Relaxed point defects in InTe (C2/m)

Each is one defect in a periodic cell, named by the atoms that it adds and removes. Nearby atoms may have rearranged, and its site needn't be the most stable one. Unless it was free, the lattice is the bulk crystal's, which may come from another functional.

One interstitial In atom (In25Te24, charge -4, atomic moments summing to 0.6 μB), relaxed in r2SCAN+rVV10:
49
Lattice="-9.1696 6.4728 -0.2209 -2.4545 4.3152 10.7017 9.1696 10.7881 0.2209" pbc="T T T"
In -2.639 2.234 0.631
In -2.828 6.456 0.739
In 6.436 8.473 0.768
In -2.848 10.823 0.783
Te -1.06 12.901 1.567
Te -1.123 4.369 1.778
Te 7.956 10.746 1.804
Te 2.501 10.783 1.806
Te -1.368 8.591 1.862
Te -7.011 8.632 2.017
Te 2.052 15.014 1.973
In -5.246 6.395 2.098
In 4.123 13.065 2.194
In -5.167 10.865 2.314
In 4.186 8.494 2.407
Te 2.111 6.548 2.479
In 0.179 10.533 4.003
In -2.174 17.292 4.293
In -2.336 4.343 4.413
In -1.744 12.769 4.537
In -2.222 8.415 4.748
Te -4.357 6.37 4.766
Te -3.666 14.926 4.772
Te -3.992 10.815 4.894
Te 5.039 12.918 4.898
Te 2.711 10.511 5.367
Te -7.55 8.865 5.718
Te 1.654 15.163 5.725
Te 1.52 6.74 6.142
In -0.084 17.356 6.124
In -0.3 4.59 6.326
In -0.19 9.205 6.805
In 0.193 12.534 6.818
In 2.238 10.895 8.225
In -6.604 8.665 8.381
In 2.591 15.057 8.397
Te -4.748 6.5 8.531
In -6.669 13.031 8.543
Te -4.809 10.83 8.658
Te 4.439 12.924 8.703
Te -4.901 15.206 8.714
Te -1.368 17.259 8.728
Te -10.586 10.827 8.787
Te -1.701 12.942 9.265
Te -1.648 8.648 9.385
In 0.137 15.005 9.688
In -9.085 13.034 9.911
In 0.126 19.397 9.903
In 0.124 10.85 10.243

Te in place of one In atom (In23Te25, charge -5), relaxed in r2SCAN+rVV10:
48
Lattice="-9.1696 6.4728 -0.2209 -2.4545 4.3152 10.7017 9.1696 10.7881 0.2209" pbc="T T T"
In -2.825 2.664 0.668
In -2.513 6.62 0.82
In -2.507 10.479 0.809
In 6.45 8.709 1.001
Te -0.481 8.61 1.422
Te -0.789 4.389 1.735
Te -1.233 12.923 1.742
Te 7.931 10.985 1.839
Te -6.76 8.355 1.931
In -4.992 5.956 2.094
Te 2.455 6.251 2.081
Te 1.979 10.609 2.072
Te 1.995 14.833 2.051
In 4.027 8.604 2.338
In -4.868 10.461 2.302
In 4.064 12.685 2.383
Te -2.308 7.666 3.928
In -2.096 4.685 4.276
In -2.205 17.401 4.3
In -2.26 12.869 4.457
Te -3.99 15.206 4.756
Te -4.64 6.227 4.95
Te -4.233 10.964 4.957
Te 5.316 13.159 5.023
Te -7.554 8.8 5.733
Te 2.114 11.001 5.813
Te 1.461 6.848 6.02
Te 1.724 15.149 6.005
In -0.674 9.2 6.162
In -0.042 12.833 6.208
In -0.142 17.33 6.19
In -0.211 4.567 6.311
In -6.568 8.557 8.44
In -6.579 12.876 8.359
Te -4.673 6.425 8.526
In 2.642 10.656 8.544
Te -4.743 10.686 8.577
Te -4.659 14.991 8.665
In 2.653 15.078 8.712
Te -10.489 10.757 8.765
Te -1.331 17.188 8.848
Te -1.219 12.847 8.887
Te 4.458 12.881 8.918
Te -1.486 8.522 9.162
In -8.929 12.937 9.851
In 0.242 10.607 9.96
In 0.203 15.064 10.027
In 0.186 19.345 10.035

One interstitial Te atom (In48Te49, charge +2), relaxed in r2SCAN+rVV10:
97
Lattice="-6.715 -6.4728 -10.9226 6.715 -10.7881 10.9226 -11.6241 -6.4728 10.4808" pbc="T T T"
Te -10.778 -8.675 -6.147
Te -5.069 -8.615 -4.949
In -6.896 -10.801 -4.599
In -6.925 -6.522 -4.492
In -13.172 -10.781 -2.585
In -4.085 -12.918 -2.298
Te -11.393 -8.595 -2.339
In -4.082 -8.639 -2.269
Te -2.219 -10.772 -2.134
Te -2.186 -6.504 -2.1
In -4.024 -4.376 -2.064
Te -2.224 -2.163 -2.116
Te -8.058 -10.769 -1.968
Te -8.103 -6.47 -1.897
In -6.491 -12.921 -0.918
In -6.49 -8.64 -0.903
In -11.644 -12.96 0.424
In -11.742 -8.606 0.453
In -2.785 -14.905 0.623
In -2.75 -2.382 0.645
In -2.636 -10.758 0.665
In -2.615 -6.521 0.712
Te -10.162 -15.125 1.521
Te -10.224 -10.748 1.509
Te -1.395 -17.23 1.648
Te -16.073 -15.074 1.614
Te -1.079 -12.917 1.696
Te -1.045 -8.644 1.74
Te -1.041 -4.343 1.727
In -14.043 -13.117 1.76
Te -6.913 -17.24 1.905
Te -6.967 -12.866 1.874
Te -6.915 -8.605 1.883
In -5.051 -10.757 2.027
In -5.046 -6.471 2.045
In -5.141 -15.021 2.063
Te 0.473 -16.08 3.568
In -11.359 -15.083 4.161
In -11.389 -10.761 4.161
In -2.203 -12.912 4.348
In -2.383 -17.204 4.447
In -2.207 -8.633 4.385
In -2.178 -4.36 4.38
Te -13.254 -17.208 4.475
Te -13.238 -12.927 4.475
Te -13.228 -8.583 4.532
Te -4.132 -15.007 4.739
Te -4.075 -10.774 4.703
Te -4.069 -6.473 4.717
Te -7.49 -17.231 5.749
Te -7.499 -12.916 5.731
Te -7.491 -8.617 5.717
Te 1.676 -6.461 5.949
In -9.374 -19.359 6.041
Te 1.658 -10.77 5.983
In -9.339 -6.471 6.031
In -9.345 -15.071 6.088
In -9.356 -10.768 6.073
Te 1.605 -15.03 6.151
In -0.191 -8.601 6.314
In -0.265 -12.844 6.354
In -6.545 -17.223 8.435
In -6.527 -12.911 8.413
In -6.513 -8.618 8.395
Te -4.635 -6.464 8.543
Te -4.682 -15.078 8.584
Te -4.656 -10.767 8.562
Te -10.548 -19.362 8.693
Te -10.501 -15.079 8.731
Te -10.503 -10.769 8.718
In 2.632 -10.776 8.66
Te -10.534 -6.5 8.674
Te 4.482 -8.61 8.792
Te -1.368 -12.909 9.008
Te -1.327 -8.611 8.97
In -8.973 -21.562 9.491
In -8.93 -8.624 9.739
In -8.963 -17.239 9.778
In -8.942 -12.921 9.763
In 0.152 -15.078 10.022
In 0.223 -10.761 10.022
In -5.102 -15.066 11.378
In -5.064 -10.745 11.361
Te -8.994 -21.581 12.36
Te -3.528 -17.212 12.424
Te -3.538 -12.922 12.419
Te -9.396 -17.201 12.584
Te -9.365 -12.896 12.562
In -7.514 -15.043 12.738
In -7.488 -10.761 12.705
In -7.41 -19.178 12.778
Te -0.197 -15.104 12.834
In 1.615 -12.922 13.046
In -4.671 -17.197 15.076
In -4.696 -12.896 15.058
Te -6.536 -15.061 15.421
Te -0.8 -15.063 16.616
